Relaxed structures: amorphous Ga47In29Sn24 oxide

A learned potential made each cell by melting and quenching, and DFT then relaxed it at 0 K.

A cell of the glass, with its volume free (Ga17In11O60Sn9), relaxed in r2SCAN+rVV10:
97
Lattice="10.7302 0 0 0 10.7302 0 0 0 10.7302" pbc="T T T"
O 8.233 5.262 0.057
Ga 1.339 5.51 0.128
O 8.597 8.46 0.092
O 8.034 0.46 0.21
O 5.685 6.642 0.364
O 4.336 1.359 0.521
O 3.255 4.52 0.478
O 10.657 0.447 1.104
In 7.552 6.972 1.239
O 1.196 2.653 1.373
O 9.308 2.855 1.41
Sn 7.57 3.766 1.387
In 4.011 6.282 1.53
In 1.788 10.206 1.533
O 0.276 8.589 1.662
In 8.921 10.081 1.747
Ga 2.848 3.248 1.784
O 0.639 5.795 1.867
Sn 4.96 0.825 2.323
O 6.592 2.371 2.595
O 7.636 5.362 2.644
O 3.659 10.001 2.633
Sn 10.548 1.953 2.729
O 8.159 8.379 2.725
O 4.942 4.746 2.808
O 2.78 7.403 2.757
O 3.813 2.251 3.015
Ga 0.907 7.469 3.026
O 6.532 10.534 3.043
O 5.486 7.492 3.229
O 1.255 0.727 3.343
O 2.37 4.231 3.416
O 9.111 0.708 3.478
Ga 0.648 4.813 3.47
Ga 7.426 1.328 3.837
Ga 3.899 8.471 3.825
O 10.235 3.507 4.074
Sn 6.236 5.602 4.12
Ga 3.966 3.766 4.249
Sn 6.839 8.79 4.218
O 1.046 8.805 4.411
O 0.299 6.313 4.473
Ga 1.175 10.558 4.911
O 7.155 3.983 5.088
O 5.107 9.403 5.137
O 7.132 6.996 5.245
O 4.652 5.214 5.337
O 2.82 0.25 5.645
O 6.919 1.156 5.591
O 4.498 2.596 5.646
O 3.244 7.806 5.569
O 8.119 9.406 5.61
In 9.073 4.176 5.891
In 1.074 7.459 6.124
O 10.643 0.141 6.235
Ga 8.558 0.314 6.35
Ga 6.24 2.788 6.258
O 1.664 2.637 6.415
O 9.065 2.13 6.474
Sn 3.718 9.519 6.668
Ga 3.267 1.803 6.82
In 4.08 6.365 6.913
In 8.285 7.611 6.912
Ga 0.064 1.961 7.095
O 10.219 8.127 7.244
O 2.093 6.049 7.346
O 10.48 4.066 7.434
O 8.438 5.578 7.481
O 1.867 9.094 7.548
O 3.946 0.388 7.909
O 6.363 3.221 8.007
In 1.746 4.153 7.977
Ga 0.06 9.885 7.993
O 8.878 10.388 8.119
O 4.146 8.291 8.31
O 3.455 3.082 8.376
O 7.047 8.168 8.478
O 5.147 5.875 8.575
O 0.509 1.072 8.661
O 6.361 0.63 8.887
Sn 9.415 4.874 9.125
Ga 7.237 2.199 9.323
Ga 2.308 8.448 9.341
O 8.925 2.891 9.38
Ga 5.538 7.532 9.427
In 4.877 4.066 9.492
Sn 7.574 9.827 9.557
O 0.531 9.175 9.686
Sn 4.555 0.056 9.786
O 0.67 4.041 9.85
O 10.592 6.384 9.885
In 10.576 2.025 10.405
O 5.729 9.272 10.421
O 2.516 6.956 10.481
O 2.906 9.857 10.465
O 6.318 3.167 10.682
Ga 10.384 7.99 10.696

A cell of the glass, with its volume free (Ga19In11O63Sn9), relaxed in r2SCAN+rVV10:
102
Lattice="10.7947 0 0 0 10.7947 0 0 0 10.7947" pbc="T T T"
O 5.211 4.162 0.003
Ga 8.194 9.84 0.337
O 8.135 3.311 0.488
O 9.368 5.909 0.462
Ga 3.309 7.556 0.493
Sn 4.772 0.055 0.587
In 1.812 2.434 0.743
O 2.935 5.722 0.707
O 8.684 0.754 0.834
In 1.655 9.987 0.793
O 5.176 7.458 0.909
O 3.032 0.872 1.338
O 5.914 1.583 1.264
Sn 9.811 4.121 1.289
O 1.635 8.007 1.279
O 9.057 8.692 1.463
In 10.524 7.247 1.637
O 0.186 2.551 1.988
In 5.119 3.392 2.01
O 0.549 5.343 2.146
Ga 7.572 1.259 2.312
O 4.183 9.653 2.318
O 3.056 3.646 2.401
Ga 2.449 5.51 2.546
O 7.099 10.196 2.476
Ga 5.442 6.838 2.628
O 0.886 10.457 2.629
O 6.039 5.117 2.907
O 8.997 4.212 3.087
Ga 8.281 8.684 3.134
O 3.668 6.871 3.278
Ga 2.803 10.73 3.351
Sn 0.039 1.255 3.53
O 6.624 2.644 3.497
O 9.445 7.054 3.489
O 8.913 1.028 3.633
O 6.568 7.943 3.574
Sn 5.601 9.842 3.805
O 4.444 0.774 3.957
Ga 7.395 4.383 4.014
O 1.955 1.385 4.162
In 10.501 5.24 4.316
O 1.879 5.406 4.405
In 2.287 3.354 4.487
O 2.253 9.273 4.578
O 0.174 3.161 4.8
O 8.813 9.091 4.873
Ga 3.28 7.629 5.038
O 6.625 0.244 5.074
Sn 5.568 1.943 5.183
O 4.091 3.371 5.324
O 8.429 5.347 5.331
O 4.734 8.875 5.337
Ga 8.892 7.262 5.414
O 0.002 0.457 5.583
In 8.552 0.182 5.721
O 6.436 3.834 5.854
O 10.625 6.687 5.953
Ga 1.295 9.848 6.028
O 4.657 6.447 6.073
O 8.657 2.243 6.214
Ga 4.831 4.681 6.415
Sn 10.635 2.295 6.608
Ga 5.696 7.943 6.611
O 7.479 7.539 6.704
O 2.414 7.904 6.803
O 5.088 1.376 7.04
In 8.151 4.102 7.064
O 10.661 9.13 7.155
O 1.689 2.773 7.341
O 7.549 10.429 7.594
O 2.242 10.553 7.643
O 10.184 4.01 7.654
Sn 0.722 7.109 7.713
O 4.419 4.088 8.1
O 10.224 1.155 8.238
In 3.412 1.933 8.159
In 8.484 8.686 8.172
O 5.096 8.875 8.156
Ga 6.21 0.639 8.373
Ga 3.191 8.845 8.416
O 9.706 6.935 8.553
O 1.719 5.572 8.66
Ga 0.909 3.914 8.779
Sn 0.423 10.283 8.785
O 7.468 4.844 8.89
O 7.287 2.081 9.005
O 1.427 8.486 9.207
O 4.68 0.91 9.51
O 4.018 7.016 9.45
Sn 3.64 5.036 9.698
Ga 8.497 6.146 9.688
O 7.389 7.614 9.689
O 9.456 9.747 9.707
O 2.57 3.264 9.806
Ga 5.651 8.119 9.941
In 9.227 1.814 9.957
Ga 6.747 3.523 10.037
O 0.969 0.633 10.338
O 10.751 3.371 10.341
O 3.543 9.358 10.465
O 6.389 9.86 10.52

A cell of the glass, with its volume free (Ga17In11O60Sn9), relaxed in r2SCAN+rVV10:
97
Lattice="10.6085 0 0 0 10.6085 0 0 0 10.6085" pbc="T T T"
Ga 7.137 1.208 0.074
O 2.568 1.74 0.202
O 0.099 0.989 0.383
O 7.978 2.851 0.354
O 0.278 3.743 0.504
O 8.14 10.2 0.458
In 1.671 5.421 0.622
In 9.013 7.168 0.622
O 7.688 5.467 0.673
In 3.883 0.365 1.055
In 6.307 9.122 1.173
Ga 9.78 10.36 1.405
O 5.973 0.812 1.519
O 5.376 4.353 1.469
O 5.067 7.424 1.541
O 10.35 8.668 1.724
Sn 1.277 2.337 1.752
In 9.12 4.165 1.762
O 2.093 7.084 1.838
O 10.3 5.984 1.891
O 2.358 4.109 2.156
Sn 6.429 6.014 2.218
O 7.701 7.701 2.226
O 3.318 9.637 2.646
O 3.33 1.787 2.681
O 10.27 2.882 2.94
O 8.804 0.113 2.989
Sn 4.146 3.711 2.999
Sn 3.635 7.618 2.958
O 0.952 0.714 3.088
Sn 0.385 7.456 3.14
O 7.809 4.961 3.28
O 6.218 9.524 3.286
In 6.678 1.072 3.528
O 4.876 5.834 3.618
Ga 8.016 8.932 3.754
O 5.749 2.883 3.92
Ga 9.873 1.362 4.008
Sn 2.737 0.42 4.121
O 1.948 7.163 4.358
O 9.531 8.054 4.464
O 8.23 2.245 4.609
Ga 7.93 4.015 4.823
O 4.58 0.576 4.921
O 3.583 3.728 4.926
O 4.294 8.16 4.876
O 7.006 7.844 5.193
O 7.371 10.442 5.206
Sn 5.621 9.548 5.469
O 1.978 9.71 5.481
O 1.906 1.721 5.641
O 10.027 0.673 5.704
In 5.614 6.287 5.674
Ga 5.098 2.92 5.827
Ga 2.68 7.936 5.888
O 6.413 4.348 5.975
O 9.074 4.88 6.008
Ga 2.341 3.39 6.261
Ga 8.565 7.764 6.406
Ga 1 0.336 6.537
O 3.759 6.264 6.524
In 8.237 0.877 6.794
O 6.098 1.729 6.843
O 1.486 4.832 7.026
O 10.268 7.273 7.044
Ga 10.382 5.458 7.223
O 3.82 3.425 7.43
O 7.147 6.637 7.401
O 8.37 9.341 7.364
O 5.092 9.499 7.459
In 7.718 4.449 7.727
O 2.507 8.159 7.682
O 8.628 2.546 7.942
O 0.465 10.378 8.176
Sn 3.008 5.787 8.302
Sn 5.315 0.743 8.395
O 3.359 0.93 8.466
O 1.237 2.308 8.592
In 0.704 8.308 8.702
O 9.508 4.976 8.8
O 7.245 0.407 8.934
Ga 6.186 6.744 9.011
Ga 3.749 8.881 8.998
Ga 3.069 2.739 9.083
O 6.161 4.874 9.079
O 4.387 7.098 9.193
Ga 8.119 9.325 9.188
In 10.044 2.982 9.361
O 1.417 6.43 9.41
Ga 1.499 0.562 9.555
O 3.114 4.454 9.821
O 9.623 8.402 9.77
O 5.526 2.207 9.892
O 7.055 7.986 10.037
O 2.258 9.487 10.032
O 4.944 9.911 10.156
Ga 6.305 3.822 10.56

A cell of the glass, with its volume free (Ga17In11O60Sn9), relaxed in r2SCAN+rVV10:
97
Lattice="10.661 0 0 0 10.661 0 0 0 10.661" pbc="T T T"
O 1.964 2.865 0.038
O 9.558 3.501 0.031
O 6.921 2.643 0.08
O 6.622 8.128 0.083
In 5.847 10.039 0.104
Sn 8.781 1.602 0.337
O 7.952 5.474 0.37
Sn 0.681 7.088 0.507
Ga 3.874 6.036 0.848
O 3.821 10.396 0.836
Sn 8.25 7.509 0.949
Ga 6.734 4.163 1.146
O 3.927 7.841 1.203
O 1.294 8.82 1.445
Ga 9.562 4.674 1.492
O 2.107 5.837 1.56
O 3.881 2.187 1.73
O 5.313 5.182 1.713
O 9.992 6.473 1.88
O 6.147 0.004 2.132
In 1.854 2.511 2.087
O 8.791 1.381 2.313
O 0.373 3.914 2.408
O 8.102 4.045 2.55
O 8.999 9.25 2.464
Ga 0.134 9.81 2.52
O 0.834 0.82 2.641
Ga 4.479 0.724 2.733
O 7.559 7.084 2.77
In 3.044 8.402 2.974
Ga 7.633 0.124 3.225
Sn 1.243 5.459 3.529
In 5.934 6.156 3.566
O 3.175 10.335 3.651
O 1.427 7.421 3.887
Ga 8.524 8.099 3.992
Sn 8.961 2.953 4.069
O 2.257 2.482 4.243
O 5.027 1.638 4.251
O 4.476 7.45 4.262
O 5.73 4.382 4.472
O 10.252 4.906 4.513
O 7.302 9.345 4.543
O 0.366 9.728 4.45
Sn 1.587 0.665 4.64
O 7.697 1.41 4.612
O 2.907 5.141 4.588
In 4.004 3.346 4.903
O 10.395 1.941 5.087
O 9.696 7.55 5.259
O 7.275 6.543 5.505
Ga 0.774 8.266 5.58
Ga 6.167 1.364 5.719
Ga 9.099 5.75 5.687
O 8.331 3.935 5.753
Ga 3.728 6.614 5.79
Ga 6.352 8.78 6.044
O 5.435 10.412 6.281
In 6.436 4.686 6.401
O 2.137 10.377 6.402
O 2.125 7.227 6.462
O 5.256 2.738 6.687
Ga 9.999 2.073 6.872
O 4.39 5.254 6.942
O 4.97 7.844 6.888
O 9.742 0.278 7.418
O 7.389 1.566 7.43
O 9.797 6.008 7.428
O 0.336 8.649 7.551
O 7.481 9.102 7.582
In 3.936 9.994 7.62
O 1.098 1.844 7.689
Ga 0.905 10.562 7.953
O 9.673 3.392 8.145
In 1.15 6.439 8.122
Ga 8.082 0.073 8.18
In 9.138 7.994 8.155
O 1.852 4.485 8.349
O 6.949 4.233 8.422
Ga 3.659 4.619 8.536
O 7.643 6.635 8.613
Sn 6.062 2.453 8.684
In 5.709 7.256 8.898
Sn 8.746 4.981 9.071
O 5.15 0.714 9.151
O 2.361 10.422 9.174
Sn 0.608 2.969 9.32
O 4.51 8.88 9.319
O 4.346 3.176 9.379
O 4.325 5.895 9.725
O 1.983 7.552 9.755
O 10.598 5.643 9.866
O 7.787 0.118 10.029
O 10.443 1.15 10.031
In 3.475 1.476 10.339
O 9.657 8.132 10.327
Ga 3 8.992 10.489
